Relaxed structures from a DFT study of F at the coincidence interface of Rh(111) with TiN(001)

They can include metastable forms and reference structures, such as a clean host or a free molecule. Learned potentials proposed many of the starting structures, and made any amorphous part.

A periodic cell (FN44Rh95Ti44), relaxed in r2SCAN with the first 38 atoms held:
184
Lattice="-2.6874 9.3093 0 -10.7495 0 0 0.4083 1.3822 21.9983" pbc="T T T"
N -6.881 10.196 18.382
Ti -6.222 1.343 18.542
N -8.317 1.757 18.542
N -1.761 2.547 18.546
Ti -3.831 2.932 18.534
N -5.904 3.469 18.491
Ti -7.936 3.831 18.547
N -10.029 4.297 18.529
N -3.457 5.067 18.523
Ti -5.543 5.539 18.524
N -7.606 6.022 18.494
N -11.761 6.814 18.474
N -5.158 7.612 18.507
Ti -7.256 8.15 18.543
N -9.307 8.539 18.509
Ti -4.852 9.744 18.547
Ti -10.439 2.173 18.62
Ti -1.404 4.754 18.635
Ti -9.648 6.369 18.592
Ti -3.11 7.27 18.577
Ti -11.348 8.917 18.623
N -2.752 9.334 18.558
Rh -2.211 2.111 20.636
Rh -3.568 4.478 20.612
Rh -7.611 6.613 20.608
Rh -4.902 6.829 20.635
Rh -8.946 8.991 20.632
Rh -7.676 2.021 20.659
Rh -6.253 4.283 20.658
Rh -3.489 9.085 20.696
Rh -4.891 2.052 20.825
Rh -9.053 4.38 20.77
Rh -6.227 9.084 20.819
Rh -2.175 6.724 20.885
Rh -10.283 2.064 21.022
Rh -0.878 4.394 21.004
Rh -10.323 6.718 20.964
Rh -11.631 9.037 21.001
Rh -6.67 4.548 0.908
Rh -8.031 2.232 0.961
Rh -5.326 2.242 0.961
Rh -2.669 2.245 1.03
Rh -9.349 4.569 1.042
Rh -3.999 4.596 0.964
Rh -8.027 6.872 0.95
Rh -5.324 6.914 0.984
Rh -9.385 9.201 0.961
Rh -6.671 9.232 0.988
Rh -10.68 6.91 1.117
Rh -2.642 6.886 1.11
Rh -12.02 9.233 1.142
Rh -4 9.214 1.062
Rh -10.68 2.24 1.156
Rh -1.285 4.56 1.155
Rh -5.337 3.793 3.143
Rh -6.665 1.471 3.185
Rh -4.004 1.465 3.177
Rh -1.306 1.469 3.237
Rh -7.992 3.796 3.193
Rh -2.664 3.793 3.221
Rh -9.328 6.124 3.243
Rh -6.68 6.109 3.171
Rh -4.001 6.121 3.205
Rh -8.016 8.446 3.189
Rh -5.346 8.448 3.188
Rh -9.317 1.481 3.282
Rh -10.668 3.8 3.284
Rh -12.02 6.123 3.27
Rh -10.666 8.458 3.273
Rh -2.63 8.455 3.257
Rh -10.678 0.709 5.41
Rh -5.345 0.696 5.417
Rh -2.649 0.69 5.372
Rh -6.678 3.02 5.438
Rh -4.003 3.02 5.377
Rh -1.279 3.027 5.392
Rh -5.345 5.348 5.375
Rh -2.629 5.347 5.372
Rh -12.011 7.694 5.44
Rh -6.689 7.683 5.391
Rh -3.98 7.672 5.374
Rh -7.988 0.702 5.485
Rh -9.331 3.037 5.48
Rh -10.669 5.363 5.473
Rh -8.002 5.351 5.453
Rh -9.338 7.681 5.496
Rh -2.616 2.255 7.519
Rh -3.971 4.591 7.501
Rh -5.329 6.921 7.515
Rh -2.621 6.892 7.521
Rh -3.964 9.22 7.511
Rh -5.33 2.245 7.594
Rh -10.7 2.282 7.609
Rh -6.667 4.571 7.638
Rh -1.28 4.559 7.567
Rh -6.677 9.243 7.556
Rh -12.03 9.252 7.622
Rh -7.987 2.268 7.736
Rh -9.338 4.592 7.719
Rh -10.682 6.919 7.695
Rh -8.01 6.898 7.706
Rh -9.333 9.228 7.782
Rh -1.285 1.45 9.732
Rh -3.909 1.485 9.718
Rh -2.621 3.786 9.723
Rh -12.1 6.107 9.743
Rh -3.97 6.124 9.698
Rh -2.649 8.425 9.743
Rh -5.277 8.471 9.706
Rh -9.423 1.482 9.799
Rh -5.217 3.813 9.755
Rh -6.579 6.139 9.793
Rh -7.891 3.814 10.043
Rh -9.325 6.24 10.044
Rh -7.888 8.438 10.025
Rh -10.792 8.513 10.031
Rh -6.596 1.446 10.084
F -10.653 3.937 10.309
Ti -3.458 5.072 11.975
Ti -5.137 7.566 12.031
Ti -2.763 9.423 12.05
Ti -4.16 0.828 12.09
Ti -8.373 1.746 12.115
Ti -1.795 2.581 12.068
Ti -5.877 3.412 12.125
Ti -10.121 4.239 12.13
Ti -7.618 5.93 12.127
Ti -11.814 6.839 12.09
N -6.286 1.315 12.193
N -8.005 3.837 12.177
N -9.699 6.343 12.171
N -7.266 8.068 12.171
Ti -9.335 8.501 12.167
N -11.391 8.904 12.172
N -10.445 2.174 12.279
N -3.834 2.981 12.308
N -1.402 4.681 12.306
N -5.531 5.508 12.293
N -3.102 7.22 12.301
N -4.807 9.755 12.287
N -6.883 10.182 14.248
Ti -6.282 1.313 14.294
N -8.354 1.727 14.269
Ti -10.433 2.146 14.322
N -1.753 2.569 14.3
Ti -3.815 2.99 14.299
N -5.908 3.418 14.271
Ti -7.989 3.846 14.303
N -10.069 4.268 14.277
Ti -1.406 4.717 14.305
N -3.459 5.107 14.306
Ti -5.527 5.536 14.3
N -7.621 5.957 14.262
Ti -9.7 6.37 14.291
N -11.773 6.808 14.27
Ti -3.098 7.235 14.291
N -5.173 7.644 14.269
Ti -7.248 8.071 14.288
N -9.331 8.495 14.258
Ti -11.415 8.915 14.306
N -2.727 9.345 14.281
Ti -4.791 9.746 14.292
N -6.274 1.319 16.414
Ti -8.353 1.731 16.407
Ti -1.743 2.575 16.431
N -3.823 2.998 16.437
Ti -5.906 3.442 16.383
N -7.982 3.854 16.43
Ti -10.059 4.27 16.419
Ti -3.447 5.102 16.445
N -5.532 5.539 16.435
Ti -7.623 5.994 16.388
N -9.689 6.394 16.431
Ti -11.764 6.812 16.429
Ti -5.163 7.631 16.405
N -7.246 8.082 16.415
Ti -9.328 8.52 16.375
N -11.402 8.932 16.447
Ti -2.724 9.347 16.433
N -4.798 9.76 16.439
Ti -6.873 10.182 16.361
N -10.422 2.154 16.473
N -1.379 4.685 16.471
N -3.09 7.225 16.458

A periodic cell (FN44Rh95Ti44), relaxed in r2SCAN with the first 38 atoms held:
184
Lattice="-2.6874 9.3093 0 -10.7495 0 0 0.4083 1.3822 21.9983" pbc="T T T"
N -6.881 10.196 18.382
Ti -6.222 1.343 18.542
N -8.317 1.757 18.542
N -1.761 2.547 18.546
Ti -3.831 2.932 18.534
N -5.904 3.469 18.491
Ti -7.936 3.831 18.547
N -10.029 4.297 18.529
N -3.457 5.067 18.523
Ti -5.543 5.539 18.524
N -7.606 6.022 18.494
N -11.761 6.814 18.474
N -5.158 7.612 18.507
Ti -7.256 8.15 18.543
N -9.307 8.539 18.509
Ti -4.852 9.744 18.547
Ti -10.439 2.173 18.62
Ti -1.404 4.754 18.635
Ti -9.648 6.369 18.592
Ti -3.11 7.27 18.577
Ti -11.348 8.917 18.623
N -2.752 9.334 18.558
Rh -2.211 2.111 20.636
Rh -3.568 4.478 20.612
Rh -7.611 6.613 20.608
Rh -4.902 6.829 20.635
Rh -8.946 8.991 20.632
Rh -7.676 2.021 20.659
Rh -6.253 4.283 20.658
Rh -3.489 9.085 20.696
Rh -4.891 2.052 20.825
Rh -9.053 4.38 20.77
Rh -6.227 9.084 20.819
Rh -2.175 6.724 20.885
Rh -10.283 2.064 21.022
Rh -0.878 4.394 21.004
Rh -10.323 6.718 20.964
Rh -11.631 9.037 21.001
Rh -5.336 2.231 0.949
Rh -6.682 4.534 0.895
Rh -8.04 6.858 0.936
Rh -8.043 2.219 0.951
Rh -2.679 2.232 1.026
Rh -9.361 4.562 1.046
Rh -4.009 4.585 0.954
Rh -5.335 6.903 0.971
Rh -9.396 9.184 0.954
Rh -6.681 9.218 0.982
Rh -1.296 4.551 1.14
Rh -10.692 6.896 1.113
Rh -2.652 6.871 1.1
Rh -12.031 9.218 1.139
Rh -4.009 9.197 1.053
Rh -10.688 2.226 1.154
Rh -5.352 3.774 3.122
Rh -6.692 6.092 3.143
Rh -6.682 1.444 3.16
Rh -4.017 1.446 3.154
Rh -1.324 1.441 3.222
Rh -8.009 3.776 3.176
Rh -2.676 3.779 3.206
Rh -9.342 6.109 3.24
Rh -4.026 6.101 3.192
Rh -8.033 8.421 3.175
Rh -5.365 8.424 3.186
Rh -2.649 8.421 3.245
Rh -9.343 1.456 3.265
Rh -10.687 3.784 3.267
Rh -12.039 6.104 3.264
Rh -10.683 8.432 3.268
Rh -4.016 3.002 5.336
Rh -10.708 0.671 5.39
Rh -8.015 0.669 5.448
Rh -5.362 0.661 5.371
Rh -2.675 0.66 5.356
Rh -9.361 3.02 5.438
Rh -6.702 2.976 5.394
Rh -1.304 3.002 5.364
Rh -8.03 5.325 5.439
Rh -5.376 5.32 5.355
Rh -2.648 5.323 5.364
Rh -4.003 7.638 5.364
Rh -6.731 7.653 5.393
Rh -10.686 5.351 5.456
Rh -12.017 7.663 5.452
Rh -9.36 7.675 5.516
Rh -10.744 2.219 7.543
Rh -5.28 2.235 7.497
Rh -2.641 2.227 7.488
Rh -4.011 4.539 7.486
Rh -1.307 4.548 7.537
Rh -2.653 6.845 7.526
Rh -5.359 6.873 7.508
Rh -6.7 9.184 7.546
Rh -4.011 9.182 7.51
Rh -8.114 2.273 7.63
Rh -6.697 4.528 7.609
Rh -12.096 9.197 7.597
Rh -9.351 4.574 7.702
Rh -10.696 6.948 7.715
Rh -8.035 6.886 7.715
F -6.696 0.754 8.283
Rh -3.937 1.407 9.688
Rh -1.292 1.405 9.735
Rh -5.283 3.704 9.724
Rh -2.652 3.728 9.712
Rh -4.009 6.037 9.69
Rh -5.308 8.38 9.688
Rh -9.417 1.395 9.77
Rh -10.781 3.712 9.753
Rh -12.124 6.029 9.761
Rh -6.614 6.007 9.786
Rh -2.699 8.37 9.758
Rh -8.029 3.698 10.088
Rh -9.419 6.092 10.073
Rh -7.852 8.278 10.116
Rh -10.856 8.358 10.082
Rh -6.588 1.249 10.27
Ti -1.73 2.628 11.997
Ti -3.431 5.078 11.97
Ti -5.107 7.574 12.036
Ti -4.121 0.845 12.104
Ti -8.397 1.762 12.142
Ti -5.881 3.448 12.091
Ti -10.079 4.275 12.091
Ti -7.609 5.969 12.134
Ti -11.814 6.848 12.099
Ti -2.748 9.445 12.074
N -6.276 1.338 12.248
N -7.977 3.855 12.211
N -9.679 6.366 12.205
N -7.252 8.088 12.19
Ti -9.349 8.5 12.189
N -11.39 8.931 12.208
N -10.428 2.185 12.33
N -3.808 2.996 12.305
N -1.384 4.706 12.336
N -5.513 5.52 12.292
N -3.085 7.231 12.302
N -4.793 9.782 12.292
Ti -6.271 1.334 14.284
N -8.349 1.742 14.29
Ti -10.437 2.182 14.343
N -1.743 2.586 14.316
Ti -3.799 3.004 14.29
N -5.897 3.433 14.275
Ti -7.981 3.854 14.32
N -10.058 4.282 14.293
Ti -1.385 4.72 14.31
N -3.449 5.118 14.314
Ti -5.521 5.545 14.303
N -7.61 5.969 14.27
Ti -9.695 6.369 14.316
N -11.765 6.818 14.282
Ti -3.091 7.241 14.303
N -5.161 7.657 14.27
Ti -7.239 8.086 14.297
N -9.325 8.506 14.277
Ti -11.412 8.928 14.327
N -2.721 9.356 14.293
Ti -4.776 9.764 14.297
N -6.87 10.198 14.254
N -6.269 1.327 16.412
Ti -8.349 1.736 16.419
Ti -1.741 2.582 16.448
N -3.819 3.005 16.438
Ti -5.897 3.454 16.394
N -7.976 3.861 16.436
Ti -10.052 4.28 16.445
Ti -3.444 5.104 16.447
N -5.526 5.543 16.438
Ti -7.613 6.001 16.393
N -9.684 6.402 16.441
Ti -11.762 6.819 16.437
Ti -5.159 7.635 16.404
N -7.241 8.09 16.418
Ti -9.323 8.521 16.387
Ti -2.722 9.355 16.438
N -4.795 9.768 16.442
Ti -6.866 10.191 16.364
N -10.417 2.159 16.487
N -1.376 4.691 16.482
N -3.087 7.23 16.461
N -11.398 8.939 16.458

A periodic cell (FN44Rh95Ti44), relaxed in r2SCAN with the first 38 atoms held:
184
Lattice="-2.6874 9.3093 0 -10.7495 0 0 0.4083 1.3822 21.9983" pbc="T T T"
N -6.881 10.196 18.382
Ti -6.222 1.343 18.542
N -8.317 1.757 18.542
N -1.761 2.547 18.546
Ti -3.831 2.932 18.534
N -5.904 3.469 18.491
Ti -7.936 3.831 18.547
N -10.029 4.297 18.529
N -3.457 5.067 18.523
Ti -5.543 5.539 18.524
N -7.606 6.022 18.494
N -11.761 6.814 18.474
N -5.158 7.612 18.507
Ti -7.256 8.15 18.543
N -9.307 8.539 18.509
Ti -4.852 9.744 18.547
Ti -10.439 2.173 18.62
Ti -1.404 4.754 18.635
Ti -9.648 6.369 18.592
Ti -3.11 7.27 18.577
Ti -11.348 8.917 18.623
N -2.752 9.334 18.558
Rh -2.211 2.111 20.636
Rh -3.568 4.478 20.612
Rh -7.611 6.613 20.608
Rh -4.902 6.829 20.635
Rh -8.946 8.991 20.632
Rh -7.676 2.021 20.659
Rh -6.253 4.283 20.658
Rh -3.489 9.085 20.696
Rh -4.891 2.052 20.825
Rh -9.053 4.38 20.77
Rh -6.227 9.084 20.819
Rh -2.175 6.724 20.885
Rh -10.283 2.064 21.022
Rh -0.878 4.394 21.004
Rh -10.323 6.718 20.964
Rh -11.631 9.037 21.001
Rh -6.68 4.541 0.909
Rh -8.034 6.868 0.945
Rh -8.033 2.228 0.959
Rh -5.332 2.236 0.959
Rh -2.677 2.238 1.023
Rh -9.349 4.566 1.041
Rh -4 4.589 0.972
Rh -5.332 6.909 0.972
Rh -9.388 9.197 0.961
Rh -6.677 9.227 0.988
Rh -10.684 2.234 1.149
Rh -1.289 4.554 1.147
Rh -10.683 6.905 1.114
Rh -2.646 6.888 1.108
Rh -12.024 9.23 1.137
Rh -4.008 9.209 1.055
Rh -5.353 3.786 3.135
Rh -6.669 1.46 3.184
Rh -4.011 1.458 3.177
Rh -1.314 1.457 3.227
Rh -8.015 3.784 3.219
Rh -2.68 3.788 3.209
Rh -9.336 6.123 3.245
Rh -6.685 6.106 3.15
Rh -4.022 6.116 3.192
Rh -8.024 8.438 3.188
Rh -5.357 8.441 3.188
Rh -2.64 8.438 3.243
Rh -9.329 1.46 3.265
Rh -10.688 3.796 3.26
Rh -12.033 6.117 3.261
Rh -10.673 8.448 3.269
Rh -10.695 0.689 5.399
Rh -5.347 0.687 5.418
Rh -2.643 0.688 5.381
Rh -9.33 3.031 5.389
Rh -6.669 3.015 5.437
Rh -4.004 3.014 5.369
Rh -1.307 3.02 5.368
Rh -8.003 5.35 5.449
Rh -5.346 5.346 5.365
Rh -2.638 5.343 5.362
Rh -12.018 7.687 5.431
Rh -6.693 7.679 5.387
Rh -3.984 7.668 5.364
Rh -8.003 0.698 5.484
Rh -10.678 5.349 5.458
Rh -9.343 7.676 5.495
F -10.151 2.551 7.405
Rh -2.591 2.25 7.496
Rh -3.973 4.589 7.496
Rh -1.303 4.582 7.525
Rh -5.33 6.921 7.518
Rh -2.628 6.89 7.521
Rh -3.963 9.217 7.51
Rh -5.32 2.232 7.6
Rh -6.647 4.581 7.607
Rh -12.028 9.22 7.609
Rh -6.666 9.233 7.568
Rh -9.309 4.678 7.733
Rh -10.69 6.942 7.705
Rh -8.006 6.889 7.702
Rh -7.883 2.23 7.76
Rh -9.312 9.208 7.79
Rh -1.231 1.504 9.634
Rh -3.894 1.485 9.728
Rh -10.731 3.733 9.712
Rh -5.243 3.803 9.746
Rh -2.607 3.786 9.688
Rh -3.977 6.119 9.7
Rh -5.284 8.455 9.715
Rh -2.658 8.455 9.725
Rh -9.425 1.5 9.772
Rh -12.096 6.096 9.763
Rh -6.594 6.105 9.801
Rh -7.897 8.416 10.032
Rh -10.778 8.492 10.03
Rh -6.59 1.454 10.097
Rh -8.012 3.794 10.079
Rh -9.394 6.154 10.108
Ti -1.767 2.588 11.95
Ti -3.447 5.067 11.964
Ti -5.128 7.564 12.027
Ti -4.142 0.832 12.093
Ti -8.387 1.725 12.076
Ti -5.878 3.416 12.106
Ti -10.115 4.265 12.051
Ti -7.607 5.951 12.13
Ti -11.817 6.853 12.089
Ti -2.771 9.422 12.078
N -6.28 1.318 12.193
N -7.991 3.841 12.198
N -9.691 6.366 12.198
N -7.26 8.075 12.172
Ti -9.333 8.511 12.173
N -11.395 8.914 12.181
N -10.446 2.17 12.302
N -3.818 2.987 12.31
N -1.394 4.68 12.329
N -5.523 5.51 12.294
N -3.095 7.221 12.303
N -4.797 9.77 12.3
N -6.878 10.188 14.249
Ti -6.284 1.327 14.29
N -8.353 1.732 14.27
Ti -10.438 2.17 14.321
N -1.748 2.573 14.318
Ti -3.799 2.99 14.289
N -5.904 3.421 14.269
Ti -7.996 3.843 14.302
N -10.065 4.273 14.284
Ti -1.391 4.706 14.299
N -3.455 5.108 14.312
Ti -5.527 5.53 14.3
N -7.617 5.96 14.264
Ti -9.701 6.363 14.298
N -11.77 6.811 14.275
Ti -3.097 7.231 14.297
N -5.168 7.647 14.271
Ti -7.244 8.077 14.292
N -9.329 8.502 14.263
Ti -11.412 8.922 14.314
N -2.725 9.346 14.286
Ti -4.787 9.757 14.296
N -6.272 1.322 16.413
Ti -8.353 1.732 16.411
Ti -1.741 2.578 16.446
N -3.821 3 16.437
Ti -5.904 3.445 16.386
N -7.981 3.856 16.43
Ti -10.056 4.271 16.439
Ti -3.445 5.1 16.446
N -5.53 5.54 16.436
Ti -7.618 5.997 16.388
N -9.687 6.397 16.433
Ti -11.763 6.814 16.432
Ti -5.162 7.63 16.404
N -7.244 8.085 16.416
Ti -9.326 8.522 16.376
Ti -2.723 9.352 16.429
N -4.797 9.763 16.443
Ti -6.873 10.184 16.36
N -10.42 2.156 16.479
N -1.377 4.686 16.478
N -3.089 7.225 16.459
N -11.4 8.935 16.451

A periodic cell (FN44Rh96Ti44), relaxed in r2SCAN with the first 38 atoms held:
185
Lattice="-2.6874 9.3093 0 -10.7495 0 0 0.4083 1.3822 21.9983" pbc="T T T"
N -6.881 10.196 18.382
Ti -6.222 1.343 18.542
N -8.317 1.757 18.542
N -1.761 2.547 18.546
Ti -3.831 2.932 18.534
N -5.904 3.469 18.491
Ti -7.936 3.831 18.547
N -10.029 4.297 18.529
N -3.457 5.067 18.523
Ti -5.543 5.539 18.524
N -7.606 6.022 18.494
N -11.761 6.814 18.474
N -5.158 7.612 18.507
Ti -7.256 8.15 18.543
N -9.307 8.539 18.509
Ti -4.852 9.744 18.547
Ti -10.439 2.173 18.62
Ti -1.404 4.754 18.635
Ti -9.648 6.369 18.592
Ti -3.11 7.27 18.577
Ti -11.348 8.917 18.623
N -2.752 9.334 18.558
Rh -2.211 2.111 20.636
Rh -3.568 4.478 20.612
Rh -7.611 6.613 20.608
Rh -4.902 6.829 20.635
Rh -8.946 8.991 20.632
Rh -7.676 2.021 20.659
Rh -6.253 4.283 20.658
Rh -3.489 9.085 20.696
Rh -4.891 2.052 20.825
Rh -9.053 4.38 20.77
Rh -6.227 9.084 20.819
Rh -2.175 6.724 20.885
Rh -10.283 2.064 21.022
Rh -0.878 4.394 21.004
Rh -10.323 6.718 20.964
Rh -11.631 9.037 21.001
Rh -8.037 2.22 0.942
Rh -5.334 2.231 0.938
Rh -6.68 4.539 0.884
Rh -4.005 4.588 0.939
Rh -8.037 6.861 0.931
Rh -9.39 9.188 0.947
Rh -2.678 2.229 1.006
Rh -9.353 4.56 1.029
Rh -5.33 6.906 0.962
Rh -6.679 9.219 0.975
Rh -4.01 9.199 1.042
Rh -10.685 2.228 1.138
Rh -1.289 4.55 1.132
Rh -10.684 6.899 1.101
Rh -2.647 6.873 1.088
Rh -12.024 9.222 1.125
Rh -4.02 1.448 3.146
Rh -5.346 3.789 3.082
Rh -6.687 6.101 3.129
Rh -1.317 1.444 3.204
Rh -9.327 1.461 3.246
Rh -6.671 1.457 3.151
Rh -10.678 3.783 3.248
Rh -7.999 3.786 3.161
Rh -2.679 3.764 3.168
Rh -12.033 6.101 3.24
Rh -9.338 6.111 3.223
Rh -4.019 6.102 3.168
Rh -10.676 8.44 3.247
Rh -8.027 8.428 3.164
Rh -5.359 8.431 3.17
Rh -2.643 8.429 3.218
Rh -2.674 0.673 5.328
Rh -4.028 3.01 5.315
Rh -1.303 3.009 5.334
Rh -5.361 5.335 5.334
Rh -2.646 5.307 5.322
Rh -3.995 7.639 5.327
Rh -10.69 0.681 5.356
Rh -7.989 0.686 5.426
Rh -5.361 0.672 5.385
Rh -9.326 3.025 5.407
Rh -6.673 3.015 5.359
Rh -10.679 5.346 5.431
Rh -8.019 5.334 5.423
Rh -12.025 7.652 5.385
Rh -6.706 7.66 5.362
Rh -9.353 7.659 5.467
Rh -2.665 2.239 7.446
Rh -10.697 2.232 7.493
Rh -5.349 2.231 7.54
Rh -1.296 4.541 7.501
Rh -4 4.559 7.459
Rh -2.64 6.836 7.462
Rh -5.347 6.904 7.488
Rh -12.043 9.211 7.525
Rh -6.7 9.219 7.525
Rh -3.986 9.206 7.454
Rh -7.954 2.263 7.608
Rh -6.682 4.554 7.583
Rh -9.338 4.577 7.689
Rh -10.691 6.898 7.67
Rh -8.018 6.88 7.669
Rh -9.339 9.204 7.75
Rh -1.456 1.553 9.543
Rh -2.661 8.209 9.512
Rh -9.195 1.558 9.582
Rh -3.984 1.466 9.684
Rh -10.763 3.742 9.735
Rh -5.289 3.784 9.708
Rh -2.668 3.784 9.695
Rh -4.014 6.059 9.672
Rh -5.3 8.444 9.679
Rh -12.1 6.031 9.756
Rh -6.619 6.097 9.76
Rh -10.788 8.452 9.94
Rh -7.926 8.391 10.019
Rh -6.612 1.427 10.116
Rh -7.994 3.818 10.107
Rh -9.412 6.126 10.084
F -2.673 9.899 10.683
Ti -3.445 5.091 11.96
Ti -5.129 7.582 11.981
Ti -4.115 0.828 12.078
Ti -1.739 2.641 12.05
Ti -5.873 3.42 12.108
Ti -10.087 4.269 12.082
Ti -7.603 5.968 12.11
Ti -11.802 6.843 12.109
Ti -9.364 8.527 12.149
N -6.282 1.328 12.2
Ti -8.402 1.752 12.154
N -7.981 3.847 12.215
N -9.69 6.372 12.198
N -7.259 8.083 12.167
N -11.43 8.93 12.217
N -3.802 2.998 12.31
N -1.392 4.695 12.344
N -5.519 5.518 12.304
N -3.093 7.247 12.338
N -4.775 9.751 12.33
N -10.425 2.206 12.413
Ti -2.761 9.297 12.477
Ti -6.262 1.326 14.285
N -8.345 1.738 14.301
N -1.749 2.586 14.332
Ti -3.802 3.017 14.296
N -5.9 3.428 14.273
Ti -7.977 3.858 14.318
N -10.058 4.294 14.306
Ti -1.384 4.719 14.323
N -3.456 5.108 14.321
Ti -5.536 5.547 14.298
N -7.614 5.969 14.264
Ti -9.69 6.368 14.311
N -11.764 6.814 14.297
N -5.175 7.647 14.3
Ti -7.251 8.076 14.29
N -9.325 8.505 14.262
Ti -4.84 9.762 14.345
N -6.881 10.197 14.251
Ti -10.436 2.243 14.377
Ti -3.109 7.169 14.372
Ti -11.374 8.91 14.36
N -2.728 9.347 14.419
N -6.27 1.326 16.416
Ti -8.345 1.738 16.423
N -3.823 3.002 16.443
Ti -5.902 3.446 16.393
N -7.975 3.863 16.438
N -5.531 5.541 16.443
Ti -7.613 6 16.398
N -9.683 6.402 16.442
Ti -11.756 6.812 16.446
Ti -5.171 7.634 16.421
N -7.246 8.087 16.42
Ti -9.323 8.525 16.387
Ti -2.722 9.352 16.439
Ti -6.877 10.188 16.367
N -10.417 2.164 16.508
Ti -1.749 2.586 16.459
Ti -10.048 4.285 16.459
N -1.377 4.691 16.492
Ti -3.45 5.102 16.458
N -3.09 7.222 16.483
N -11.392 8.937 16.482
N -4.804 9.767 16.465

A slab (FN44Rh96Ti44), relaxed in r2SCAN with the first 38 atoms held:
185
Lattice="-2.6874 9.3093 0 -10.7495 0 0 0 0 32.61" pbc="T T F"
N -4.193 0.887 12.735
N -5.904 3.469 12.844
N -7.606 6.022 12.847
N -11.761 6.814 12.827
N -0.064 0.025 12.911
Ti -2.164 0.435 12.9
Ti -6.222 1.343 12.895
N -8.317 1.757 12.895
N -1.761 2.547 12.899
Ti -3.831 2.932 12.887
Ti -7.936 3.831 12.899
N -10.029 4.297 12.882
N -3.457 5.067 12.876
Ti -5.543 5.539 12.877
Ti -9.648 6.369 12.945
Ti -3.11 7.27 12.93
N -5.158 7.612 12.86
Ti -7.256 8.15 12.896
N -9.307 8.539 12.862
Ti -10.439 2.173 12.973
Ti -1.404 4.754 12.988
Ti -11.348 8.917 12.976
Rh -7.676 2.021 15.012
Rh -2.211 2.111 14.989
Rh -6.253 4.283 15.011
Rh -3.568 4.478 14.965
Rh -7.611 6.613 14.961
Rh -4.902 6.829 14.988
Rh -8.946 8.991 14.985
Rh -3.489 9.085 15.049
Rh -9.053 4.38 15.123
Rh -4.891 2.052 15.178
Rh -2.175 6.724 15.238
Rh -6.227 9.084 15.172
Rh -10.323 6.718 15.317
Rh -10.283 2.064 15.375
Rh -11.627 4.394 15.357
Rh -11.631 9.037 15.354
F -11.76 6.815 4.551
Ti -11.761 6.815 6.37
N -2.108 0.466 6.515
N -6.268 1.319 6.511
N -10.417 2.161 6.53
N -3.817 3.006 6.513
N -7.975 3.856 6.521
N -1.378 4.682 6.548
N -5.528 5.546 6.515
N -7.242 8.084 6.507
N -11.394 8.949 6.546
N -9.671 6.39 6.55
N -3.099 7.24 6.554
Ti -0.025 0.034 6.685
Ti -4.189 0.892 6.658
Ti -8.346 1.749 6.687
Ti -1.736 2.572 6.686
Ti -5.897 3.432 6.671
Ti -10.058 4.287 6.683
Ti -3.443 5.125 6.678
Ti -7.603 5.966 6.679
Ti -5.168 7.664 6.676
Ti -9.329 8.504 6.672
N -4.189 0.889 8.623
N -5.895 3.433 8.644
N -11.76 6.815 8.625
N -5.158 7.657 8.649
N -9.323 8.509 8.648
N -0.031 0.043 8.665
Ti -2.111 0.452 8.669
Ti -6.268 1.323 8.664
N -8.346 1.734 8.661
Ti -10.416 2.161 8.691
N -1.739 2.587 8.662
Ti -3.816 3.002 8.665
Ti -7.975 3.866 8.677
N -10.053 4.277 8.66
Ti -1.367 4.738 8.675
N -3.448 5.122 8.659
Ti -5.524 5.549 8.67
N -7.615 5.974 8.652
Ti -9.722 6.4 8.672
Ti -3.05 7.228 8.674
Ti -7.246 8.085 8.661
Ti -11.405 8.893 8.677
Ti -4.186 0.888 10.699
Ti -8.346 1.744 10.749
Ti -5.901 3.448 10.719
Ti -3.437 5.102 10.749
Ti -7.614 5.992 10.734
Ti -5.16 7.642 10.73
Ti -9.326 8.52 10.728
Ti -0.03 0.037 10.757
N -2.105 0.458 10.8
N -6.271 1.323 10.791
N -10.417 2.158 10.835
Ti -1.736 2.571 10.752
N -3.817 3.004 10.791
N -7.977 3.859 10.809
Ti -10.058 4.285 10.764
N -1.374 4.696 10.827
N -5.528 5.545 10.795
N -9.688 6.4 10.811
Ti -11.759 6.815 10.797
N -3.082 7.233 10.814
N -7.244 8.087 10.79
N -11.396 8.933 10.824
Rh -6.308 1.254 17.31
Rh -3.595 1.29 17.346
Rh -7.642 3.592 17.307
Rh -4.936 3.609 17.323
Rh -6.279 5.912 17.261
Rh -3.609 5.963 17.317
Rh -7.637 8.235 17.3
Rh -4.933 8.281 17.337
Rh -0.929 1.276 17.405
Rh -2.281 3.615 17.377
Rh -8.959 5.928 17.389
Rh -8.95 1.285 17.491
Rh -10.299 3.605 17.502
Rh -11.652 5.928 17.501
Rh -13.007 8.255 17.453
Rh -10.295 8.27 17.464
Rh -4.938 0.495 19.527
Rh -6.28 2.829 19.523
Rh -3.609 2.83 19.539
Rh -7.61 5.151 19.528
Rh -4.943 5.156 19.503
Rh -6.282 7.473 19.508
Rh -10.325 0.5 19.601
Rh -7.607 0.501 19.603
Rh -2.268 0.503 19.553
Rh -8.95 2.83 19.614
Rh -0.928 2.828 19.593
Rh -10.299 5.155 19.619
Rh -2.279 5.157 19.583
Rh -11.657 7.483 19.617
Rh -8.947 7.477 19.572
Rh -3.62 7.485 19.562
Rh -4.943 2.045 21.759
Rh -2.264 2.047 21.763
Rh -10.315 2.055 21.788
Rh -7.617 2.053 21.783
Rh -11.661 4.38 21.783
Rh -8.958 4.38 21.784
Rh -6.279 4.372 21.76
Rh -3.609 4.377 21.758
Rh -10.307 6.708 21.791
Rh -7.617 6.698 21.763
Rh -4.947 6.701 21.75
Rh -2.257 6.704 21.779
Rh -11.656 9.039 21.793
Rh -8.962 9.029 21.776
Rh -6.288 9.026 21.755
Rh -3.603 9.028 21.773
Rh -3.6 1.268 23.942
Rh -0.915 1.274 23.945
Rh -4.941 3.596 23.948
Rh -2.259 3.6 23.943
Rh -6.281 5.924 23.947
Rh -3.604 5.925 23.942
Rh -4.946 8.25 23.944
Rh -8.969 1.278 23.962
Rh -6.279 1.271 23.958
Rh -10.314 3.606 23.957
Rh -7.62 3.601 23.96
Rh -11.66 5.93 23.957
Rh -8.963 5.93 23.961
Rh -7.624 8.25 23.951
Rh -13.006 8.256 23.952
Rh -10.31 8.259 23.963
Rh -10.317 0.5 26.104
Rh -7.625 0.499 26.113
Rh -4.936 0.49 26.108
Rh -2.254 0.494 26.097
Rh -8.97 2.829 26.11
Rh -6.281 2.82 26.112
Rh -3.597 2.818 26.099
Rh -0.912 2.826 26.099
Rh -7.624 5.15 26.113
Rh -4.939 5.146 26.103
Rh -10.316 5.155 26.107
Rh -2.256 5.152 26.1
Rh -11.66 7.482 26.107
Rh -8.968 7.48 26.113
Rh -6.281 7.472 26.106
Rh -3.599 7.477 26.1
